Relaxed structures: C2/m Gd3BiO3(001) on Fd-3m Si(111)

2 cells of Gd3BiO3(001) on 4 of Si(111), with [010] along [10-1]; the film is strained by +0.8% and −2.4% in the plane and +1.7% along its normal. The learned potential PET-MAD placed the film on the substrate, for up to three pairs of terminations. DFT then relaxed up to 6 Å on each side of the interface, with the rest of the substrate held and the rest of the film rigid, and the same atoms of each slab alone.

The interface (12 Bi, 36 Gd, 4 H, 36 O and 64 Si atoms), relaxed in r2SCAN+rVV10:
152
Lattice="3.8403 0 0 0 13.3032 0 0 0 71.68" pbc="T T F"
H 0.012 0.006 7.58
H 1.932 3.332 7.58
H 0.012 6.657 7.58
H 1.932 9.983 7.58
Si 0.009 0.004 9.074
Si 1.929 3.33 9.074
Si 0.009 6.655 9.074
Si 1.929 9.981 9.074
Si 1.928 1.111 9.83
Si 0.008 4.437 9.83
Si 1.928 7.763 9.83
Si 0.008 11.088 9.83
Si 1.929 1.112 12.179
Si 0.009 4.438 12.179
Si 1.929 7.764 12.179
Si 0.009 11.09 12.179
Si 0.01 2.22 12.959
Si 1.93 5.546 12.959
Si 0.01 8.872 12.959
Si 1.93 12.198 12.959
Si 0 2.217 15.305
Si 1.92 5.543 15.305
Si 0 8.869 15.305
Si 1.92 12.195 15.305
Si 0 0 16.089
Si 1.92 3.326 16.089
Si 0 6.652 16.089
Si 1.92 9.977 16.089
Si 0 0 18.441
Si 1.92 3.326 18.441
Si 0 6.652 18.441
Si 1.92 9.977 18.441
Si 1.92 1.109 19.225
Si 0 4.434 19.225
Si 1.92 7.76 19.225
Si 0 11.086 19.225
Si 1.92 1.109 21.576
Si 0 4.434 21.576
Si 1.92 7.76 21.576
Si 0 11.086 21.576
Si 0 2.217 22.36
Si 1.92 5.543 22.36
Si 0 8.869 22.36
Si 1.92 12.195 22.36
Si 0 2.217 24.712
Si 1.92 5.543 24.712
Si 0 8.869 24.712
Si 1.92 12.195 24.712
Si 0 0 25.496
Si 1.92 3.326 25.496
Si 0 6.652 25.496
Si 1.92 9.977 25.496
Si 1.922 3.337 27.855
Si 0.007 6.629 27.854
Si 1.91 9.99 27.855
Si 3.825 13.281 27.853
Si 1.903 1.112 28.574
Si 1.928 7.765 28.573
Si 0.003 4.425 28.668
Si 3.828 11.078 28.668
Si 1.888 1.069 30.917
Si 1.936 7.72 30.916
Si 3.839 4.411 31.046
Si 3.827 11.061 31.046
Si 3.794 2.179 31.758
Si 1.921 5.518 31.776
Si 0.029 8.829 31.76
Si 1.905 12.169 31.776
Gd 1.428 0.733 34.016
Gd 2.364 7.396 34.015
O 3.352 0.334 34.977
O 0.44 6.988 34.974
Bi 2.447 3.734 35.263
Bi 1.341 10.391 35.263
Gd 0.752 6.086 36.948
Gd 3.035 12.74 36.952
O 1.106 0.303 37.677
O 2.68 6.956 37.669
Gd 0.966 2.52 37.97
Gd 2.82 9.171 37.969
O 0.906 4.713 38.803
O 2.88 11.363 38.804
O 2.86 2.449 39.125
O 0.926 9.099 39.123
Gd 2.854 4.75 39.968
Gd 0.933 11.402 39.968
O 0.932 0.067 40.997
O 2.852 6.719 40.997
Gd 2.853 1.241 41.078
Gd 0.933 7.893 41.078
Bi 0.928 3.631 42.335
Bi 2.848 10.283 42.335
O 2.852 0.581 43.218
O 0.932 7.233 43.218
Gd 2.852 6.192 43.545
Gd 0.932 12.843 43.545
Gd 2.853 2.108 44.865
Gd 0.933 8.76 44.865
O 0.932 1.067 45.194
O 2.853 7.718 45.194
Bi 0.93 4.666 46.078
Bi 2.85 11.318 46.078
Gd 0.93 0.403 47.336
Gd 2.85 7.055 47.336
O 2.851 1.577 47.426
O 0.93 8.229 47.426
Gd 2.851 3.556 48.448
Gd 0.93 10.207 48.448
O 2.851 5.842 49.312
O 0.931 12.494 49.312
O 0.931 3.424 49.63
O 2.851 10.076 49.63
Gd 0.933 5.711 50.496
Gd 2.854 12.363 50.496
O 2.852 1.028 51.525
O 0.932 7.68 51.525
Gd 0.933 2.202 51.606
Gd 2.853 8.854 51.606
Bi 2.848 4.592 52.863
Bi 0.928 11.244 52.863
O 0.932 1.542 53.746
O 2.852 8.194 53.746
Gd 2.852 0.501 54.073
Gd 0.932 7.152 54.073
Gd 0.933 3.069 55.394
Gd 2.853 9.72 55.394
O 2.853 2.028 55.722
O 0.932 8.679 55.722
Bi 2.85 5.627 56.606
Bi 0.93 12.279 56.606
Gd 2.85 1.364 57.865
Gd 0.93 8.016 57.865
O 0.93 2.538 57.954
O 2.851 9.189 57.954
Gd 0.93 4.516 58.976
Gd 2.851 11.168 58.976
O 2.85 0.151 59.792
O 0.93 6.802 59.792
O 2.851 4.401 60.166
O 0.931 11.053 60.166
Gd 0.929 0.038 60.953
Gd 2.849 6.689 60.953
O 0.929 2.07 61.986
O 2.849 8.721 61.986
Gd 2.85 3.312 62.206
Gd 0.929 9.963 62.206
Bi 0.926 5.541 63.442
Bi 2.847 12.193 63.442
Gd 0.929 1.355 64.173
O 2.849 2.329 64.192
Gd 2.849 8.006 64.173
O 0.929 8.981 64.192

The strained slab of C2/m Gd3BiO3(001) alone (12 Bi, 36 Gd and 36 O atoms), relaxed in r2SCAN+rVV10:
84
Lattice="3.8403 0 0 0 13.3032 0 0 0 43.2" pbc="T T F"
O 2.85 0.27 6.764
Gd 0.93 1.3 6.827
O 0.93 6.921 6.764
Gd 2.85 7.952 6.827
Bi 2.85 3.676 7.671
Bi 0.93 10.328 7.671
Gd 0.93 5.933 8.773
Gd 2.85 12.584 8.773
O 0.93 0.556 8.996
O 2.85 7.208 8.996
Gd 0.93 2.565 10.083
Gd 2.851 9.217 10.083
O 0.93 4.856 10.868
O 2.851 11.508 10.868
O 2.85 2.401 11.263
O 0.93 9.053 11.263
Gd 2.851 4.712 12.096
Gd 0.931 11.364 12.096
O 0.929 0.03 13.126
O 2.85 6.681 13.126
Gd 2.851 1.203 13.206
Gd 0.931 7.855 13.206
Bi 0.926 3.594 14.463
Bi 2.846 10.245 14.463
O 2.85 0.543 15.347
O 0.93 7.195 15.347
Gd 2.85 6.154 15.673
Gd 0.929 12.806 15.673
Gd 2.851 2.07 16.994
Gd 0.931 8.722 16.994
O 0.93 1.029 17.322
O 2.85 7.681 17.322
Bi 0.928 4.628 18.206
Bi 2.848 11.28 18.206
Gd 0.927 0.366 19.465
Gd 2.848 7.017 19.465
O 2.848 1.539 19.554
O 0.928 8.191 19.554
Gd 2.848 3.518 20.576
Gd 0.928 10.17 20.576
O 2.849 5.804 21.441
O 0.929 12.456 21.441
O 0.929 3.386 21.759
O 2.849 10.038 21.759
Gd 0.931 5.673 22.624
Gd 2.851 12.325 22.624
O 2.85 0.99 23.654
Gd 0.931 2.164 23.735
O 0.929 7.642 23.654
Gd 2.851 8.816 23.735
Bi 2.846 4.554 24.991
Bi 0.926 11.206 24.991
O 0.93 1.504 25.875
O 2.85 8.156 25.875
Gd 2.85 0.463 26.201
Gd 0.929 7.115 26.201
Gd 0.931 3.031 27.522
Gd 2.851 9.683 27.522
O 2.85 1.99 27.85
O 0.93 8.641 27.85
Bi 2.848 5.589 28.735
Bi 0.928 12.241 28.735
Gd 2.848 1.326 29.993
Gd 0.927 7.978 29.993
O 0.928 2.5 30.082
O 2.848 9.151 30.082
Gd 0.928 4.479 31.104
Gd 2.848 11.13 31.104
O 2.848 0.113 31.921
O 0.928 6.765 31.921
O 2.849 4.363 32.294
O 0.929 11.015 32.294
Gd 0.927 0 33.081
Gd 2.847 6.651 33.081
O 0.927 2.032 34.115
O 2.847 8.684 34.115
Gd 2.848 3.274 34.335
Gd 0.927 9.925 34.335
Bi 0.924 5.503 35.571
Bi 2.844 12.155 35.571
Gd 0.927 1.317 36.301
O 2.847 2.291 36.32
Gd 2.847 7.969 36.301
O 0.927 8.943 36.32
